Relaxed structures from a DFT study of these cases:
- AlCl3 adsorbed on a full inhibitor layer of butanethiol (bound by BuSH → C4H9S* + ½ H2; 5.7 per nm²) on bare Ru(0001)
- the reaction [C4H9S]* + AlCl3 → Cl* + [C4H9S]AlCl2 at a full inhibitor layer of butanethiol (bound by BuSH → C4H9S* + ½ H2; 5.7 per nm²) on bare Ru(0001)
- AlCl3 adsorbed on a full inhibitor layer of butanethiol (bound by BuSH → C4H9S* + ½ H2; 5.7 per nm²), less one molecule per cell, on bare Ru(0001)
- the reaction [C4H9S]* + AlCl3 → Cl* + [C4H9S]AlCl2* at a full inhibitor layer of butanethiol (bound by BuSH → C4H9S* + ½ H2; 5.7 per nm²), less one molecule per cell, on bare Ru(0001)

They can include metastable forms and reference structures, such as a clean host or a free molecule. Learned potentials proposed many of the starting structures, and made any amorphous part.

A slab (C32H72Ru100S8), relaxed in r2SCAN+rVV10 with the first 50 atoms held:
212
Lattice="13.485 0 0 -6.7425 11.6784 0 0 0 27.5" pbc="T T F"
Ru 0 1.557 6
Ru 2.697 1.557 6
Ru 5.394 1.557 6
Ru 8.091 1.557 6
Ru 10.788 1.557 6
Ru -1.349 3.893 6
Ru 1.348 3.893 6
Ru 4.045 3.893 6
Ru 6.742 3.893 6
Ru 9.439 3.893 6
Ru -2.697 6.229 6
Ru 0 6.229 6
Ru 2.697 6.229 6
Ru 5.394 6.229 6
Ru 8.091 6.229 6
Ru -4.046 8.564 6
Ru -1.349 8.564 6
Ru 1.348 8.564 6
Ru 4.045 8.564 6
Ru 6.742 8.564 6
Ru -5.394 10.9 6
Ru -2.697 10.9 6
Ru 0 10.9 6
Ru 2.697 10.9 6
Ru 5.394 10.9 6
Ru 1.348 0.779 8.126
Ru 4.045 0.779 8.126
Ru 6.742 0.779 8.126
Ru 9.439 0.779 8.126
Ru 12.136 0.779 8.126
Ru 0 3.114 8.126
Ru 2.697 3.114 8.126
Ru 5.394 3.114 8.126
Ru 8.091 3.114 8.126
Ru 10.788 3.114 8.126
Ru -1.349 5.45 8.126
Ru 1.348 5.45 8.126
Ru 4.045 5.45 8.126
Ru 6.742 5.45 8.126
Ru 9.439 5.45 8.126
Ru -2.697 7.786 8.126
Ru 0 7.786 8.126
Ru 2.697 7.786 8.126
Ru 5.394 7.786 8.126
Ru 8.091 7.786 8.126
Ru -4.046 10.121 8.126
Ru -1.349 10.121 8.126
Ru 1.348 10.121 8.126
Ru 4.045 10.121 8.126
Ru 6.742 10.121 8.126
Ru 2.676 1.555 10.243
Ru 5.387 1.553 10.24
Ru 8.092 1.55 10.226
Ru 10.788 1.556 10.243
Ru -1.353 3.888 10.249
Ru 9.451 3.875 10.245
Ru 0.01 6.23 10.232
Ru 5.396 6.232 10.229
Ru 8.078 6.236 10.244
Ru -4.049 8.566 10.235
Ru 4.05 8.568 10.229
Ru 6.744 8.567 10.24
Ru 0.006 10.907 10.249
Ru 2.701 10.912 10.247
Ru -0.001 1.552 10.286
Ru 1.35 3.89 10.264
Ru 4.042 3.886 10.257
Ru 6.733 3.897 10.254
Ru -2.689 6.238 10.257
Ru 2.701 6.227 10.26
Ru -1.345 8.554 10.251
Ru 1.353 8.559 10.26
Ru -5.395 10.913 10.263
Ru -2.705 10.898 10.255
Ru 5.397 10.907 10.261
Ru 1.348 0.773 12.315
Ru 4.018 0.764 12.308
Ru 6.774 0.774 12.308
Ru 9.446 0.796 12.316
Ru 0.033 3.095 12.332
Ru 5.399 3.089 12.317
Ru 10.827 3.143 12.348
Ru 8.103 3.152 12.289
Ru 4.04 5.413 12.318
Ru 6.737 5.44 12.326
Ru 9.438 5.43 12.293
Ru -1.33 5.499 12.305
Ru 1.357 5.474 12.279
Ru -2.686 7.771 12.322
Ru 0.008 7.81 12.33
Ru 2.692 7.754 12.325
Ru 5.428 7.765 12.301
Ru 8.073 7.801 12.311
Ru -1.35 10.111 12.299
Ru 1.34 10.118 12.315
Ru 4.054 10.109 12.306
Ru -4.062 10.155 12.345
Ru 6.752 10.159 12.293
Ru 12.131 0.732 12.384
Ru 2.667 3.14 12.353
S 5.382 1.413 14.032
S -4.065 8.533 14.012
S 4.134 8.53 14.01
S -1.365 4.086 14.085
S 8.012 4.65 14.115
S 0.079 9.348 14.13
S 10.638 1.138 14.276
S 3.427 4.296 14.289
H 1.306 5.378 14.913
H 3.207 10.669 15.134
H -3.668 11.658 15.249
H 1.497 7.896 15.341
H 6.66 3.23 15.443
C 2.281 5.24 15.395
H 2.965 1.696 15.548
H -2.796 5.4 15.456
H 2.748 6.223 15.503
H 6.398 7.495 15.521
C 0.561 8.376 15.63
C 3.23 11.664 15.572
H 8.934 0.306 15.704
H 8.385 2.911 15.72
C 7.625 3.695 15.654
C -2.27 4.465 15.661
H -0.202 7.601 15.746
C 4.941 0.89 15.757
H 10.486 3.659 15.76
C -4.394 8.322 15.806
C 4.679 8.723 15.763
H 5.206 9.68 15.771
C 3.436 0.776 15.912
H 8.698 7.306 15.911
H -1.288 11.613 15.902
H -5.195 9.032 16.028
H 5.041 6.66 16.241
C 5.582 7.612 16.243
H 5.374 1.634 16.432
H 3.768 8.817 16.359
H -2.721 9.518 16.427
H -2.423 7.789 16.466
H 1.596 3.607 16.617
H 11.832 0.124 16.651
C 2.13 4.556 16.745
H -0.583 5.313 16.669
H 6.77 5.309 16.749
C -3.18 8.555 16.68
H 1.424 10.037 16.676
H -5.618 11.244 16.813
C 10.758 0.07 16.872
C -1.354 4.558 16.858
C 7.566 4.572 16.885
C 0.725 9.218 16.877
H 3.995 3.51 17.016
H -0.828 3.606 16.997
H 8.504 5.132 16.995
H 0.99 1.288 17.123
H 10.439 2.168 17.186
H -0.229 9.681 17.151
C 3.004 0.51 17.349
H 1.483 5.19 17.366
H 4.066 5.203 17.434
H 3.868 10.82 17.441
C 1.489 0.373 17.456
C 3.432 4.313 17.503
C 6.129 7.922 17.64
H 6.626 8.899 17.616
H 2.183 7.891 17.742
H -3.255 11.279 17.722
C 10.356 1.239 17.758
H 6.909 7.195 17.886
H 9.296 1.13 18.017
H 3.352 1.323 17.995
H 6.396 3.169 18.026
H -2.605 5.887 17.993
C 1.245 8.377 18.04
C -2.11 4.92 18.134
C 7.308 3.764 18.154
H 0.54 7.562 18.239
C -3.562 8.522 18.158
H 8.125 3.049 18.297
H 10.573 4.192 18.302
H -4.322 9.289 18.347
H -4.045 7.564 18.384
H 1.168 0.163 18.48
H 4.353 8.734 18.607
C 5.075 7.926 18.741
H 12.249 1.49 18.778
H 4.517 6.985 18.759
H -1.606 7.973 18.916
H -1.913 9.71 18.911
C 11.196 1.329 19.023
C 3.176 3.98 18.967
H 2.479 3.142 19.063
C -2.373 8.733 19.084
H 2.17 10.011 19.121
H -0.403 5.712 19.215
H 6.314 5.316 19.298
C 1.466 9.195 19.305
C 7.172 4.646 19.388
C -1.2 4.976 19.353
H 4.096 3.713 19.492
H -0.722 4.009 19.528
H 2.729 4.833 19.485
H 8.063 5.267 19.525
H 11.132 0.401 19.599
H 10.873 2.146 19.67
H 5.532 8.058 19.724
H 0.53 9.64 19.65
H 1.868 8.583 20.115
H -2.667 8.684 20.134
H 7.038 4.052 20.294
H -1.75 5.248 20.256

A slab (AlC32Cl3H72Ru100S8), relaxed in r2SCAN+rVV10 with the first 50 atoms held:
216
Lattice="13.485 0 0 -6.7425 11.6784 0 0 0 27.5" pbc="T T F"
Ru 0 1.557 6
Ru 2.697 1.557 6
Ru 5.394 1.557 6
Ru 8.091 1.557 6
Ru 10.788 1.557 6
Ru -1.349 3.893 6
Ru 1.348 3.893 6
Ru 4.045 3.893 6
Ru 6.742 3.893 6
Ru 9.439 3.893 6
Ru -2.697 6.229 6
Ru 0 6.229 6
Ru 2.697 6.229 6
Ru 5.394 6.229 6
Ru 8.091 6.229 6
Ru -4.046 8.564 6
Ru -1.349 8.564 6
Ru 1.348 8.564 6
Ru 4.045 8.564 6
Ru 6.742 8.564 6
Ru -5.394 10.9 6
Ru -2.697 10.9 6
Ru 0 10.9 6
Ru 2.697 10.9 6
Ru 5.394 10.9 6
Ru 1.348 0.779 8.126
Ru 4.045 0.779 8.126
Ru 6.742 0.779 8.126
Ru 9.439 0.779 8.126
Ru 12.136 0.779 8.126
Ru 0 3.114 8.126
Ru 2.697 3.114 8.126
Ru 5.394 3.114 8.126
Ru 8.091 3.114 8.126
Ru 10.788 3.114 8.126
Ru -1.349 5.45 8.126
Ru 1.348 5.45 8.126
Ru 4.045 5.45 8.126
Ru 6.742 5.45 8.126
Ru 9.439 5.45 8.126
Ru -2.697 7.786 8.126
Ru 0 7.786 8.126
Ru 2.697 7.786 8.126
Ru 5.394 7.786 8.126
Ru 8.091 7.786 8.126
Ru -4.046 10.121 8.126
Ru -1.349 10.121 8.126
Ru 1.348 10.121 8.126
Ru 4.045 10.121 8.126
Ru 6.742 10.121 8.126
Ru 0 1.559 10.228
Ru 2.685 1.567 10.234
Ru 5.383 1.558 10.244
Ru 8.097 1.552 10.24
Ru 10.772 1.565 10.221
Ru 9.449 3.881 10.249
Ru 0.003 6.224 10.235
Ru 2.688 6.222 10.238
Ru 5.395 6.247 10.234
Ru 8.078 6.239 10.241
Ru -4.047 8.564 10.239
Ru -1.345 8.557 10.246
Ru 1.341 8.56 10.25
Ru 4.048 8.573 10.229
Ru -2.706 10.903 10.246
Ru 0 10.907 10.247
Ru 5.393 10.904 10.232
Ru -1.358 3.897 10.264
Ru 1.363 3.893 10.281
Ru 4.035 3.888 10.264
Ru 6.738 3.895 10.256
Ru -2.69 6.233 10.265
Ru 6.735 8.57 10.272
Ru -5.395 10.895 10.264
Ru 2.699 10.905 10.261
Ru 1.352 0.801 12.281
Ru 4.058 0.772 12.294
Ru 6.75 0.78 12.306
Ru 9.451 0.78 12.335
Ru 12.144 0.793 12.25
Ru -0.003 3.1 12.308
Ru 5.403 3.1 12.316
Ru 8.093 3.145 12.303
Ru 10.837 3.126 12.349
Ru 9.428 5.44 12.298
Ru -1.346 5.487 12.331
Ru 1.349 5.507 12.286
Ru 4.04 5.45 12.289
Ru 6.741 5.453 12.314
Ru -2.694 7.777 12.32
Ru 0.007 7.801 12.326
Ru 2.682 7.767 12.296
Ru 5.404 7.768 12.323
Ru 8.094 7.801 12.308
Ru -4.045 10.144 12.321
Ru -1.338 10.104 12.309
Ru 1.345 10.122 12.311
Ru 4.045 10.126 12.308
Ru 6.734 10.169 12.34
Ru 2.69 3.171 12.505
S -4.05 8.532 14.041
S 3.962 8.556 14.022
S 5.383 1.381 14.076
S 7.942 4.628 14.105
S -0.077 9.286 14.138
S -1.507 4.107 14.176
S 3.61 4.467 14.314
Cl 1.548 1.967 14.363
S 9.904 0.947 14.634
Al 12.209 0.524 14.694
Cl 6.627 10.289 14.929
H 1.314 5.013 14.964
H 2.45 6.355 15.228
C 2.31 5.276 15.346
H 10.131 5.027 15.382
H 6.587 3.283 15.516
H -1.519 7.96 15.496
H -2.25 11.355 15.476
H 7.778 1.098 15.596
C 5.021 0.602 15.719
C 7.4 3.978 15.748
C 10.916 4.326 15.669
H 0.166 7.434 15.65
H 7.924 7.835 15.722
C -0.495 8.304 15.67
H 1.605 11.113 15.714
H 10.476 3.334 15.806
C -4.497 8.073 15.775
C 3.65 8.945 15.808
C 8.635 0.478 15.865
H 3.805 10.026 15.881
H -3.942 7.15 15.972
H 2.588 8.736 15.959
H 5.992 0.355 16.15
H 8.257 3.416 16.129
H 3.224 1.657 16.205
H 6.085 5.575 16.298
H 5.551 8.101 16.304
H -4.682 10.084 16.5
C 4.216 1.499 16.634
Cl 12.65 1.346 16.667
H 4.682 2.488 16.7
C 6.958 5.058 16.713
C 2.477 4.838 16.793
H -1.432 5.778 16.774
H 7.749 5.806 16.826
C 4.562 8.193 16.763
C -4.227 9.14 16.815
H 2.178 3.789 16.896
C -1.823 4.764 16.908
H 4.187 7.174 16.91
C -0.353 9.111 16.945
H -3.151 9.317 16.91
H -0.936 10.032 16.866
H -0.971 4.098 17.074
H 3.54 4.886 17.066
H 0.692 9.419 17.07
C 9.105 0.769 17.28
H 9.595 1.748 17.307
H 0.613 5.643 17.456
H 9.88 0.053 17.576
H 1.954 6.759 17.59
C 1.665 5.711 17.738
H 5.102 9.924 17.908
H -3.033 11.54 17.923
C 4.082 0.885 18.025
H 7.218 1.506 17.977
H 5.861 3.695 17.976
H 9.92 5.435 17.994
H 7.605 8.459 17.985
C 6.631 4.468 18.084
C 10.739 4.716 18.126
H -1.844 8.027 18.059
C 4.698 8.922 18.102
H 10.271 3.725 18.167
C -0.801 8.343 18.185
C -4.825 8.702 18.152
H 0.698 11.468 18.24
C 7.956 0.755 18.28
H -0.216 7.425 18.276
H 2.624 9.553 18.325
H 5.071 0.809 18.491
H 2.141 1.727 18.486
H 7.52 3.961 18.476
H -4.345 7.77 18.478
H 5.251 6.014 18.719
H 5.444 8.403 18.712
C 3.144 1.683 18.92
C 3.398 9.026 18.889
H -5.199 10.684 18.939
H 3.5 2.709 19.042
C 6.159 5.522 19.076
H 3.009 8.035 19.14
C 1.828 5.331 19.202
H 6.92 6.295 19.217
C -4.718 9.752 19.248
H 1.489 4.307 19.379
C -2.022 4.98 19.438
H -1.553 5.967 19.443
H -1.22 10.102 19.388
H 2.876 5.389 19.511
C -0.66 9.166 19.459
H -3.676 9.974 19.486
H -1.235 4.239 19.597
H 0.387 9.422 19.645
C 8.417 1.034 19.704
H 8.913 2.006 19.77
H 3.547 9.569 19.825
H 3.062 1.236 19.913
H 1.25 5.99 19.854
H 9.132 0.278 20.037
H 5.941 5.083 20.052
H -5.203 9.412 20.166
H -2.705 4.931 20.288
H -1.029 8.619 20.329
H 7.579 1.036 20.404

A slab (C28ClH63Ru100S7), relaxed in r2SCAN+rVV10 with the first 50 atoms held:
199
Lattice="13.485 0 0 -6.7425 11.6784 0 0 0 27.5" pbc="T T F"
Ru 0 1.557 6
Ru 2.697 1.557 6
Ru 5.394 1.557 6
Ru 8.091 1.557 6
Ru 10.788 1.557 6
Ru -1.349 3.893 6
Ru 1.348 3.893 6
Ru 4.045 3.893 6
Ru 6.742 3.893 6
Ru 9.439 3.893 6
Ru -2.697 6.229 6
Ru 0 6.229 6
Ru 2.697 6.229 6
Ru 5.394 6.229 6
Ru 8.091 6.229 6
Ru -4.046 8.564 6
Ru -1.349 8.564 6
Ru 1.348 8.564 6
Ru 4.045 8.564 6
Ru 6.742 8.564 6
Ru -5.394 10.9 6
Ru -2.697 10.9 6
Ru 0 10.9 6
Ru 2.697 10.9 6
Ru 5.394 10.9 6
Ru 1.348 0.779 8.126
Ru 4.045 0.779 8.126
Ru 6.742 0.779 8.126
Ru 9.439 0.779 8.126
Ru 12.136 0.779 8.126
Ru 0 3.114 8.126
Ru 2.697 3.114 8.126
Ru 5.394 3.114 8.126
Ru 8.091 3.114 8.126
Ru 10.788 3.114 8.126
Ru -1.349 5.45 8.126
Ru 1.348 5.45 8.126
Ru 4.045 5.45 8.126
Ru 6.742 5.45 8.126
Ru 9.439 5.45 8.126
Ru -2.697 7.786 8.126
Ru 0 7.786 8.126
Ru 2.697 7.786 8.126
Ru 5.394 7.786 8.126
Ru 8.091 7.786 8.126
Ru -4.046 10.121 8.126
Ru -1.349 10.121 8.126
Ru 1.348 10.121 8.126
Ru 4.045 10.121 8.126
Ru 6.742 10.121 8.126
Ru 8.101 1.547 10.246
Ru 5.396 1.553 10.24
Ru -1.351 3.893 10.235
Ru 9.444 3.881 10.249
Ru -0.004 6.219 10.236
Ru 5.4 6.231 10.243
Ru -4.042 8.561 10.24
Ru -1.342 8.554 10.241
Ru 4.053 8.568 10.233
Ru -2.703 10.9 10.246
Ru 2.699 10.913 10.247
Ru 5.39 10.899 10.243
Ru 0.002 1.562 10.256
Ru 2.695 1.558 10.262
Ru 10.778 1.553 10.255
Ru 1.349 3.891 10.254
Ru 4.053 3.888 10.262
Ru 6.738 3.896 10.258
Ru -2.686 6.225 10.27
Ru 2.697 6.23 10.251
Ru 8.081 6.232 10.252
Ru 1.354 8.555 10.253
Ru 6.739 8.561 10.261
Ru -5.384 10.9 10.257
Ru 0.002 10.91 10.253
Ru 12.133 0.747 12.301
Ru 1.347 0.771 12.306
Ru 4.035 0.76 12.312
Ru 6.776 0.787 12.336
Ru 9.444 0.79 12.3
Ru 0.008 3.106 12.319
Ru 2.658 3.113 12.318
Ru 5.393 3.106 12.325
Ru 8.117 3.132 12.324
Ru 10.789 3.085 12.319
Ru 1.397 5.449 12.298
Ru 4.035 5.444 12.315
Ru 6.75 5.443 12.336
Ru 9.445 5.442 12.299
Ru -1.339 5.471 12.34
Ru -2.696 7.777 12.325
Ru -0.003 7.779 12.319
Ru 2.7 7.787 12.314
Ru 5.424 7.775 12.331
Ru 8.085 7.791 12.316
Ru -4.029 10.136 12.325
Ru -1.315 10.098 12.302
Ru 4.031 10.144 12.302
Ru 1.355 10.153 12.318
Ru 6.742 10.151 12.284
S 5.346 1.501 14.033
S -1.389 3.872 14.041
S -4.057 8.506 14.046
S 4.081 8.634 14.024
S 7.977 4.606 14.138
S 2.738 4.781 14.148
S -0.032 9.29 14.069
Cl 6.739 11.651 14.309
H 2.257 6.818 15.285
H 2.854 0.511 15.424
H 6.175 3.725 15.396
H 3.038 2.246 15.504
H 0.939 5.65 15.48
C 2.022 5.78 15.538
H 10.363 3.855 15.653
C 7.194 3.977 15.694
H 4.549 10.305 15.651
C 4.863 1.154 15.789
C -2.055 3.634 15.751
C -4.038 7.94 15.808
C -0.586 8.996 15.807
C 4.293 9.249 15.757
H -1.604 9.385 15.847
H 8.645 7.202 15.868
H -3.082 7.425 15.935
H -0.616 7.91 15.932
H 6.252 8.413 15.858
H 5.202 0.133 15.984
C 3.366 1.311 15.972
H 11.556 2.567 15.959
H 7.729 3.059 15.953
H 3.308 9.168 16.219
H 5.434 1.843 16.418
H -1.42 5.555 16.459
H 6.71 5.906 16.482
C 5.368 8.485 16.502
H 0.467 10.71 16.568
H 5.029 7.458 16.685
H -5.187 9.547 16.656
H -3.462 9.834 16.665
C -1.396 4.51 16.796
C 7.213 4.991 16.817
C -4.221 9.057 16.815
H 1.299 9.187 16.809
C 0.312 9.658 16.831
H -0.34 4.237 16.903
C 2.577 5.371 16.885
H 3.673 5.413 16.861
H 1.02 2.211 17.034
H 2.31 4.329 17.098
H 8.247 5.267 17.057
H 0.972 0.464 17.165
C 2.948 1.31 17.438
C 1.432 1.361 17.586
H 6.121 10.166 17.603
H 5.493 4.183 17.829
H 2.385 7.303 17.809
C 5.736 9.163 17.822
H 3.339 0.417 17.939
H 3.406 2.169 17.945
H 0.954 6.303 17.944
H 10.336 4.699 18.02
C 2.048 6.277 17.994
C -2.104 4.39 18.143
C 6.528 4.453 18.071
C -4.126 8.504 18.236
C -0.28 9.55 18.234
H -1.254 10.053 18.246
H 6.561 8.611 18.282
H 11.356 3.338 18.446
H 7.021 3.526 18.383
H 8.59 7.734 18.367
H -3.165 7.99 18.353
H 3.765 9.867 18.411
H -0.479 8.496 18.461
H 1.126 1.448 18.631
C 4.582 9.264 18.81
H -1.403 6.278 18.947
H 6.044 6.384 18.929
H 4.18 8.274 19.046
H 0.856 11.188 19.084
C -1.447 5.223 19.235
C 6.546 5.457 19.216
H -5.193 10.14 19.185
C -4.269 9.571 19.314
C 0.626 10.142 19.304
H -3.44 10.28 19.275
H -0.424 4.889 19.421
C 2.493 5.828 19.379
H 1.572 9.599 19.357
H 7.572 5.711 19.495
H 3.583 5.821 19.456
H 2.145 4.813 19.588
H 4.901 9.723 19.748
H 6.046 5.066 20.104
H -1.997 5.158 20.175
H 2.105 6.484 20.161
H -4.279 9.13 20.312
H 0.16 10.102 20.29

A slab (AlC32Cl3H72Ru100S8), relaxed in r2SCAN+rVV10 with the first 50 atoms held:
216
Lattice="13.485 0 0 -6.7425 11.6784 0 0 0 27.5" pbc="T T F"
Ru 0 1.557 6
Ru 2.697 1.557 6
Ru 5.394 1.557 6
Ru 8.091 1.557 6
Ru 10.788 1.557 6
Ru -1.349 3.893 6
Ru 1.348 3.893 6
Ru 4.045 3.893 6
Ru 6.742 3.893 6
Ru 9.439 3.893 6
Ru -2.697 6.229 6
Ru 0 6.229 6
Ru 2.697 6.229 6
Ru 5.394 6.229 6
Ru 8.091 6.229 6
Ru -4.046 8.564 6
Ru -1.349 8.564 6
Ru 1.348 8.564 6
Ru 4.045 8.564 6
Ru 6.742 8.564 6
Ru -5.394 10.9 6
Ru -2.697 10.9 6
Ru 0 10.9 6
Ru 2.697 10.9 6
Ru 5.394 10.9 6
Ru 1.348 0.779 8.126
Ru 4.045 0.779 8.126
Ru 6.742 0.779 8.126
Ru 9.439 0.779 8.126
Ru 12.136 0.779 8.126
Ru 0 3.114 8.126
Ru 2.697 3.114 8.126
Ru 5.394 3.114 8.126
Ru 8.091 3.114 8.126
Ru 10.788 3.114 8.126
Ru -1.349 5.45 8.126
Ru 1.348 5.45 8.126
Ru 4.045 5.45 8.126
Ru 6.742 5.45 8.126
Ru 9.439 5.45 8.126
Ru -2.697 7.786 8.126
Ru 0 7.786 8.126
Ru 2.697 7.786 8.126
Ru 5.394 7.786 8.126
Ru 8.091 7.786 8.126
Ru -4.046 10.121 8.126
Ru -1.349 10.121 8.126
Ru 1.348 10.121 8.126
Ru 4.045 10.121 8.126
Ru 6.742 10.121 8.126
Ru 0.001 1.559 10.219
Ru 2.691 1.565 10.238
Ru 5.383 1.558 10.245
Ru 8.103 1.554 10.247
Ru 10.771 1.565 10.224
Ru 0.003 6.226 10.237
Ru 2.692 6.225 10.245
Ru 5.395 6.244 10.233
Ru 8.076 6.239 10.245
Ru -4.048 8.564 10.242
Ru -1.347 8.553 10.247
Ru 1.341 8.562 10.249
Ru 4.048 8.57 10.231
Ru 0.002 10.908 10.245
Ru 5.391 10.9 10.232
Ru -1.356 3.899 10.258
Ru 1.359 3.893 10.273
Ru 4.035 3.89 10.268
Ru 6.737 3.895 10.259
Ru 9.446 3.881 10.252
Ru -2.689 6.233 10.266
Ru 6.734 8.57 10.264
Ru -5.392 10.889 10.261
Ru -2.71 10.902 10.251
Ru 2.702 10.908 10.26
Ru 12.135 0.802 12.232
Ru 1.345 0.791 12.269
Ru 4.05 0.762 12.308
Ru 6.76 0.782 12.297
Ru 0.005 3.085 12.301
Ru 5.4 3.094 12.323
Ru 10.828 3.128 12.346
Ru 8.093 3.156 12.313
Ru 4.041 5.447 12.304
Ru 9.432 5.443 12.291
Ru -1.344 5.478 12.331
Ru 1.346 5.502 12.289
Ru 6.745 5.452 12.32
Ru -2.696 7.772 12.328
Ru -0.001 7.81 12.317
Ru 2.677 7.764 12.301
Ru 5.402 7.772 12.32
Ru 8.08 7.799 12.307
Ru -4.049 10.134 12.327
Ru -1.357 10.104 12.299
Ru 1.331 10.114 12.312
Ru 4.045 10.14 12.318
Ru 6.732 10.178 12.339
Ru 9.444 0.789 12.365
Ru 2.695 3.177 12.475
S 5.41 1.405 14.047
S 4.006 8.533 14.002
S 7.909 4.631 14.148
S -4.073 8.501 14.052
S -0.024 9.347 14.121
S -1.613 4.141 14.198
Cl 1.375 2.06 14.291
S 3.575 4.437 14.329
H 1.298 5.319 14.645
Al 12.055 0.658 14.664
S 9.734 1.008 14.731
Cl 6.619 10.472 14.91
C 2.213 5.269 15.263
H 2.358 10.458 15.336
H 2.567 6.293 15.405
H 1.018 7.677 15.442
H 6.112 3.812 15.489
H 10.274 5.43 15.48
H -0.738 7.508 15.477
C 0.083 8.218 15.598
H -3.442 11.677 15.619
C 7.184 3.895 15.692
C -2.584 4.569 15.715
H 8.61 7.008 15.702
H 6.052 7.688 15.672
H 1.121 11.632 15.744
C 5.264 0.827 15.797
H 7.624 2.896 15.755
C -4.58 8.059 15.767
C 4.111 8.547 15.848
C 2.193 11.431 15.797
H -0.992 11.526 15.806
H 10.264 3.693 15.87
H 8.017 8.665 15.951
H 3.316 1.687 16.073
H 4.321 9.585 16.109
C 3.823 0.734 16.244
H 3.115 8.289 16.216
H 5.845 1.527 16.404
H 1.412 3.637 16.428
H 4.871 6.597 16.359
C 5.208 7.639 16.367
Cl 12.54 1.484 16.634
C 1.9 4.601 16.596
H -2.669 7.635 16.657
H -3.149 9.328 16.731
H -0.854 4.054 16.848
H 7.094 5.732 16.798
H -1.186 5.775 16.82
C -3.523 8.302 16.819
C 7.466 4.713 16.935
C -1.656 4.789 16.895
C 0.066 8.936 16.934
H 0.714 9.812 16.889
H 3.787 3.688 17.068
H 8.546 4.786 17.093
H 1.161 5.232 17.104
H -0.94 9.306 17.154
C 2.711 11.503 17.226
H 3.805 11.496 17.233
H 9.189 1.943 17.4
C 3.102 4.418 17.511
H -4.905 10.964 17.507
H 3.661 5.358 17.569
C 3.71 0.356 17.718
H 6.047 9.093 17.694
H 1.528 7.616 17.806
C 5.657 8.07 17.763
H 2.397 10.597 17.759
H 1.639 0.966 17.934
H -2.415 11.15 17.92
C 8.957 1.046 17.985
C 2.264 0.089 18.113
H 7.863 0.992 18.055
H 5.728 4.123 18.061
H -0.126 7.163 18.142
H 6.498 7.444 18.07
C 0.543 8.025 18.065
H 7.09 3.033 18.225
H 10.549 3.703 18.225
C 6.816 4.092 18.172
C -2.361 4.636 18.24
C -4.1 8.078 18.216
H 4.128 1.162 18.334
H 8.956 7.071 18.268
H -3.085 5.445 18.385
H -4.933 8.77 18.372
H 3.735 8.68 18.583
C 4.565 8.012 18.825
H 2.133 3.042 18.878
C 2.698 3.977 18.911
H 4.16 7.001 18.927
H -2.223 7.581 19.185
H -4.569 11.49 19.166
H 10.654 1.265 19.304
H -0.689 3.756 19.289
C -3.07 8.259 19.32
H -2.683 9.281 19.324
C 9.568 1.166 19.373
C -1.38 4.595 19.405
H 2.063 4.728 19.388
C 0.625 8.737 19.409
H 1.341 9.561 19.374
C 7.226 4.781 19.468
H -0.782 5.508 19.46
H 6.932 5.833 19.471
H 3.57 3.819 19.551
H 8.31 4.739 19.605
H -0.342 9.153 19.694
H 4.95 8.314 19.8
H 9.183 2.039 19.907
H 9.35 0.282 19.979
H 0.944 8.055 20.2
H 6.761 4.306 20.334
H -3.5 8.063 20.304
H -1.896 4.48 20.36
